Relaxed structures from a DFT study of MeCHO adsorbed on bare Ru(0001)

They can include metastable forms and reference structures, such as a clean host or a free molecule. Learned potentials proposed many of the starting structures, and made any amorphous part.

A slab (C2H4ORu64), relaxed in r2SCAN+rVV10 with the first 32 atoms held:
71
Lattice="10.788 0 0 -5.394 9.3427 0 0 0 27" pbc="T T F"
Ru 0 1.557 5
Ru 2.697 1.557 5
Ru 5.394 1.557 5
Ru 8.091 1.557 5
Ru -1.349 3.893 5
Ru 1.349 3.893 5
Ru 4.045 3.893 5
Ru 6.743 3.893 5
Ru -2.697 6.229 5
Ru 0 6.229 5
Ru 2.697 6.229 5
Ru 5.394 6.229 5
Ru -4.045 8.564 5
Ru -1.349 8.564 5
Ru 1.349 8.564 5
Ru 4.045 8.564 5
Ru 1.349 0.779 7.126
Ru 4.045 0.779 7.126
Ru 6.743 0.779 7.126
Ru 9.44 0.779 7.126
Ru 0 3.114 7.126
Ru 2.697 3.114 7.126
Ru 5.394 3.114 7.126
Ru 8.091 3.114 7.126
Ru -1.349 5.45 7.126
Ru 1.349 5.45 7.126
Ru 4.045 5.45 7.126
Ru 6.743 5.45 7.126
Ru -2.697 7.786 7.126
Ru 0 7.786 7.126
Ru 2.697 7.786 7.126
Ru 5.394 7.786 7.126
Ru 0.009 1.549 9.225
Ru 5.394 1.55 9.24
Ru 8.107 1.552 9.235
Ru -1.346 3.889 9.249
Ru 6.755 3.891 9.247
Ru -2.689 6.225 9.242
Ru 0.009 6.223 9.248
Ru 5.405 6.222 9.248
Ru -4.041 8.562 9.244
Ru -1.339 8.557 9.242
Ru 1.352 8.555 9.244
Ru 2.708 1.549 9.252
Ru 1.361 3.887 9.255
Ru 4.056 3.887 9.251
Ru 2.707 6.221 9.251
Ru 4.054 8.571 9.26
Ru 1.358 0.77 11.288
Ru 4.03 0.774 11.293
Ru 6.731 0.751 11.342
Ru 0.037 3.134 11.278
Ru 2.72 3.106 11.297
Ru 5.373 3.127 11.289
Ru 8.112 3.123 11.331
Ru 1.353 5.446 11.292
Ru 4.06 5.44 11.295
Ru 6.748 5.448 11.294
Ru -1.344 5.468 11.291
Ru 2.699 7.741 11.287
Ru -2.696 7.786 11.297
Ru -0.013 7.76 11.292
Ru 5.41 7.777 11.292
Ru 9.403 0.763 11.392
C 8.072 0.891 13.115
H 6.868 1.044 13.119
O 8.729 2.068 13.086
H 2.514 8.371 14.173
C 8.381 0.005 14.297
H 4.065 9.215 14.394
H 7.999 0.468 15.213

A slab (C2H4ORu64), relaxed in r2SCAN+rVV10 with the first 32 atoms held:
71
Lattice="10.788 0 0 -5.394 9.3427 0 0 0 27" pbc="T T F"
Ru 0 1.557 5
Ru 2.697 1.557 5
Ru 5.394 1.557 5
Ru 8.091 1.557 5
Ru -1.349 3.893 5
Ru 1.349 3.893 5
Ru 4.045 3.893 5
Ru 6.743 3.893 5
Ru -2.697 6.229 5
Ru 0 6.229 5
Ru 2.697 6.229 5
Ru 5.394 6.229 5
Ru -4.045 8.564 5
Ru -1.349 8.564 5
Ru 1.349 8.564 5
Ru 4.045 8.564 5
Ru 1.349 0.779 7.126
Ru 4.045 0.779 7.126
Ru 6.743 0.779 7.126
Ru 9.44 0.779 7.126
Ru 0 3.114 7.126
Ru 2.697 3.114 7.126
Ru 5.394 3.114 7.126
Ru 8.091 3.114 7.126
Ru -1.349 5.45 7.126
Ru 1.349 5.45 7.126
Ru 4.045 5.45 7.126
Ru 6.743 5.45 7.126
Ru -2.697 7.786 7.126
Ru 0 7.786 7.126
Ru 2.697 7.786 7.126
Ru 5.394 7.786 7.126
Ru 0.005 1.562 9.248
Ru 2.696 1.556 9.239
Ru -1.337 3.887 9.249
Ru 1.355 3.89 9.243
Ru 4.051 3.888 9.245
Ru 6.747 3.881 9.236
Ru -2.692 6.214 9.216
Ru 0.003 6.229 9.243
Ru 2.704 6.225 9.243
Ru -1.348 8.558 9.239
Ru 4.054 8.562 9.241
Ru 8.101 1.549 9.253
Ru 5.406 1.555 9.258
Ru 5.41 6.229 9.253
Ru -4.029 8.551 9.252
Ru 1.357 8.563 9.253
Ru 1.36 0.797 11.321
Ru 4.077 0.812 11.298
Ru 6.766 0.774 11.301
Ru 9.433 0.78 11.29
Ru -0.011 3.141 11.291
Ru 2.713 3.144 11.287
Ru 5.398 3.123 11.288
Ru 8.1 3.117 11.292
Ru 6.743 5.422 11.309
Ru -1.332 5.451 11.289
Ru 1.348 5.455 11.293
Ru 4.042 5.452 11.296
Ru 0.024 7.775 11.296
Ru 2.701 7.78 11.295
Ru 5.346 7.765 11.308
Ru -2.671 7.824 11.439
H -4.019 6.97 12.361
C -2.637 8.82 13.192
O 2 0.482 13.322
H -1.44 7.385 14.264
C -1.913 8.352 14.421
H -1.142 9.088 14.67
H -2.618 8.306 15.255

A slab (C2H4ORu64), relaxed in rev-vdW-DF2 with the first 32 atoms held:
71
Lattice="10.8452 0 0 -5.4226 9.3922 0 0 0 27.1431" pbc="T T F"
Ru 0 1.565 5.026
Ru 2.711 1.565 5.026
Ru 5.423 1.565 5.026
Ru 8.134 1.565 5.026
Ru -1.356 3.914 5.026
Ru 1.356 3.914 5.026
Ru 4.066 3.914 5.026
Ru 6.779 3.914 5.026
Ru -2.711 6.262 5.026
Ru 0 6.262 5.026
Ru 2.711 6.262 5.026
Ru 5.423 6.262 5.026
Ru -4.066 8.609 5.026
Ru -1.356 8.609 5.026
Ru 1.356 8.609 5.026
Ru 4.066 8.609 5.026
Ru 1.356 0.783 7.164
Ru 4.066 0.783 7.164
Ru 6.779 0.783 7.164
Ru 9.49 0.783 7.164
Ru 0 3.131 7.164
Ru 2.711 3.131 7.164
Ru 5.423 3.131 7.164
Ru 8.134 3.131 7.164
Ru -1.356 5.479 7.164
Ru 1.356 5.479 7.164
Ru 4.066 5.479 7.164
Ru 6.779 5.479 7.164
Ru -2.711 7.827 7.164
Ru 0 7.827 7.164
Ru 2.711 7.827 7.164
Ru 5.423 7.827 7.164
Ru 0.008 1.559 9.275
Ru 2.721 1.558 9.3
Ru 5.421 1.56 9.29
Ru 8.148 1.562 9.283
Ru -1.354 3.909 9.298
Ru 1.365 3.908 9.302
Ru 4.077 3.908 9.298
Ru 6.788 3.912 9.294
Ru -2.705 6.259 9.29
Ru 0.006 6.257 9.296
Ru 2.72 6.255 9.297
Ru 5.432 6.256 9.296
Ru -4.064 8.608 9.291
Ru -1.348 8.603 9.29
Ru 1.358 8.601 9.292
Ru 4.074 8.618 9.311
Ru 1.363 0.776 11.349
Ru 0.038 3.154 11.34
Ru 2.711 7.781 11.348
Ru 4.051 0.777 11.355
Ru 6.768 0.756 11.398
Ru 9.452 0.759 11.447
Ru 2.732 3.123 11.357
Ru 5.402 3.143 11.35
Ru 8.152 3.142 11.392
Ru -1.353 5.497 11.352
Ru 1.359 5.474 11.353
Ru 4.079 5.47 11.355
Ru 6.784 5.476 11.354
Ru -2.712 7.827 11.359
Ru -0.013 7.803 11.353
Ru 5.437 7.819 11.353
C 8.12 0.913 13.183
H 6.908 1.048 13.19
O 8.758 2.112 13.154
H 2.554 8.445 14.269
C 8.442 0.042 14.379
H 4.107 9.312 14.478
H 8.055 0.517 15.297

A slab (C2H4ORu64), relaxed in vdW-DF2 with the first 32 atoms held:
71
Lattice="11.1785 0 0 -5.5893 9.6809 0 0 0 27.9774" pbc="T T F"
Ru 0 1.613 5.181
Ru 2.795 1.613 5.181
Ru 5.589 1.613 5.181
Ru 8.384 1.613 5.181
Ru -1.398 4.034 5.181
Ru 1.398 4.034 5.181
Ru 4.191 4.034 5.181
Ru 6.987 4.034 5.181
Ru -2.795 6.455 5.181
Ru 0 6.455 5.181
Ru 2.795 6.455 5.181
Ru 5.589 6.455 5.181
Ru -4.191 8.874 5.181
Ru -1.398 8.874 5.181
Ru 1.398 8.874 5.181
Ru 4.191 8.874 5.181
Ru 1.398 0.807 7.384
Ru 4.191 0.807 7.384
Ru 6.987 0.807 7.384
Ru 9.782 0.807 7.384
Ru 0 3.227 7.384
Ru 2.795 3.227 7.384
Ru 5.589 3.227 7.384
Ru 8.384 3.227 7.384
Ru -1.398 5.647 7.384
Ru 1.398 5.647 7.384
Ru 4.191 5.647 7.384
Ru 6.987 5.647 7.384
Ru -2.795 8.068 7.384
Ru 0 8.068 7.384
Ru 2.795 8.068 7.384
Ru 5.589 8.068 7.384
Ru 0.003 1.609 9.557
Ru 2.804 1.608 9.583
Ru 5.594 1.602 9.594
Ru 8.404 1.614 9.579
Ru -1.398 4.03 9.584
Ru 1.408 4.027 9.591
Ru 4.2 4.026 9.582
Ru 6.995 4.035 9.569
Ru 2.798 6.441 9.579
Ru 5.599 6.445 9.579
Ru -2.792 6.45 9.574
Ru 0.006 6.451 9.581
Ru -4.188 8.874 9.575
Ru -1.391 8.869 9.578
Ru 1.401 8.866 9.58
Ru 4.196 8.88 9.588
Ru 1.389 0.8 11.696
Ru 4.172 0.796 11.707
Ru 6.984 0.794 11.716
Ru 2.821 3.217 11.705
Ru 5.568 3.234 11.695
Ru 0.033 3.258 11.696
Ru 1.398 5.643 11.702
Ru 4.2 5.643 11.7
Ru 6.985 5.645 11.697
Ru -1.391 5.68 11.698
Ru 2.794 8.011 11.69
Ru -2.797 8.071 11.705
Ru -0.005 8.053 11.7
Ru 5.603 8.069 11.698
Ru 9.763 0.74 11.788
Ru 8.404 3.264 11.756
H 7.548 0.955 13.676
C 8.669 1.206 13.704
O 8.886 2.547 13.663
C 9.282 0.487 14.908
H 10.366 0.612 14.921
H 3.457 9.103 14.88
H 8.874 0.919 15.829

A slab (C2H4ORu64), relaxed in rev-vdW-DF2 with the first 32 atoms held:
71
Lattice="10.8452 0 0 -5.4226 9.3922 0 0 0 27.1431" pbc="T T F"
Ru 0 1.565 5.026
Ru 2.711 1.565 5.026
Ru 5.423 1.565 5.026
Ru 8.134 1.565 5.026
Ru -1.356 3.914 5.026
Ru 1.356 3.914 5.026
Ru 4.066 3.914 5.026
Ru 6.779 3.914 5.026
Ru -2.711 6.262 5.026
Ru 0 6.262 5.026
Ru 2.711 6.262 5.026
Ru 5.423 6.262 5.026
Ru -4.066 8.609 5.026
Ru -1.356 8.609 5.026
Ru 1.356 8.609 5.026
Ru 4.066 8.609 5.026
Ru 1.356 0.783 7.164
Ru 4.066 0.783 7.164
Ru 6.779 0.783 7.164
Ru 9.49 0.783 7.164
Ru 0 3.131 7.164
Ru 2.711 3.131 7.164
Ru 5.423 3.131 7.164
Ru 8.134 3.131 7.164
Ru -1.356 5.479 7.164
Ru 1.356 5.479 7.164
Ru 4.066 5.479 7.164
Ru 6.779 5.479 7.164
Ru -2.711 7.827 7.164
Ru 0 7.827 7.164
Ru 2.711 7.827 7.164
Ru 5.423 7.827 7.164
Ru 0.002 1.571 9.295
Ru 2.709 1.566 9.288
Ru 5.431 1.562 9.305
Ru 8.143 1.559 9.3
Ru -1.346 3.909 9.297
Ru 1.361 3.911 9.291
Ru 4.071 3.909 9.293
Ru 6.782 3.903 9.284
Ru -2.708 6.247 9.266
Ru 0.001 6.262 9.29
Ru 2.717 6.258 9.291
Ru 5.437 6.262 9.3
Ru -4.055 8.598 9.298
Ru -1.356 8.606 9.288
Ru 1.362 8.609 9.3
Ru 4.075 8.608 9.289
Ru 5.425 3.137 11.349
Ru 2.725 3.164 11.35
Ru 1.362 0.8 11.382
Ru 4.096 0.815 11.367
Ru 6.801 0.778 11.362
Ru 9.483 0.784 11.352
Ru 8.14 3.135 11.353
Ru -0.01 3.157 11.352
Ru -1.34 5.48 11.351
Ru 1.355 5.484 11.354
Ru 4.063 5.48 11.357
Ru 6.779 5.453 11.369
Ru 0.025 7.817 11.356
Ru 2.716 7.821 11.355
Ru 5.374 7.808 11.37
Ru -2.684 7.866 11.482
H -4.041 7.014 12.426
C -2.598 8.888 13.236
O 2.036 0.492 13.371
H -1.111 7.681 14.248
C -1.884 8.424 14.476
H -1.442 9.287 14.999
H -2.633 7.967 15.146

A slab (C2H4ORu64), relaxed in vdW-DF2 with the first 32 atoms held:
71
Lattice="11.1785 0 0 -5.5893 9.6809 0 0 0 27.9774" pbc="T T F"
Ru 0 1.613 5.181
Ru 2.795 1.613 5.181
Ru 5.589 1.613 5.181
Ru 8.384 1.613 5.181
Ru -1.398 4.034 5.181
Ru 1.398 4.034 5.181
Ru 4.191 4.034 5.181
Ru 6.987 4.034 5.181
Ru -2.795 6.455 5.181
Ru 0 6.455 5.181
Ru 2.795 6.455 5.181
Ru 5.589 6.455 5.181
Ru -4.191 8.874 5.181
Ru -1.398 8.874 5.181
Ru 1.398 8.874 5.181
Ru 4.191 8.874 5.181
Ru 1.398 0.807 7.384
Ru 4.191 0.807 7.384
Ru 6.987 0.807 7.384
Ru 9.782 0.807 7.384
Ru 0 3.227 7.384
Ru 2.795 3.227 7.384
Ru 5.589 3.227 7.384
Ru 8.384 3.227 7.384
Ru -1.398 5.647 7.384
Ru 1.398 5.647 7.384
Ru 4.191 5.647 7.384
Ru 6.987 5.647 7.384
Ru -2.795 8.068 7.384
Ru 0 8.068 7.384
Ru 2.795 8.068 7.384
Ru 5.589 8.068 7.384
Ru 0.007 1.62 9.588
Ru 2.792 1.611 9.575
Ru 5.602 1.617 9.587
Ru 8.393 1.607 9.584
Ru -1.388 4.03 9.583
Ru 1.402 4.031 9.575
Ru 4.195 4.03 9.576
Ru 6.992 4.023 9.563
Ru -2.79 6.447 9.552
Ru -0.001 6.456 9.575
Ru 2.798 6.453 9.575
Ru 5.604 6.455 9.586
Ru -4.173 8.861 9.589
Ru -1.402 8.866 9.571
Ru 1.405 8.875 9.584
Ru 4.197 8.873 9.573
Ru 1.399 0.831 11.738
Ru 4.243 0.841 11.684
Ru 7.005 0.806 11.706
Ru 9.773 0.806 11.696
Ru 5.592 3.245 11.694
Ru 8.39 3.231 11.698
Ru -0.011 3.259 11.7
Ru 2.809 3.253 11.695
Ru 4.179 5.645 11.701
Ru 6.984 5.603 11.718
Ru -1.384 5.663 11.699
Ru 1.396 5.651 11.699
Ru 5.519 8.045 11.713
Ru 0.009 8.055 11.702
Ru 2.798 8.064 11.701
Ru -2.75 8.121 11.915
H 6.992 7.2 12.73
C -2.902 9.054 13.759
O 1.934 0.384 13.853
H -2.211 7.438 15.013
C -2.26 8.526 15.03
H -1.233 8.902 15.081
H -2.813 8.876 15.905
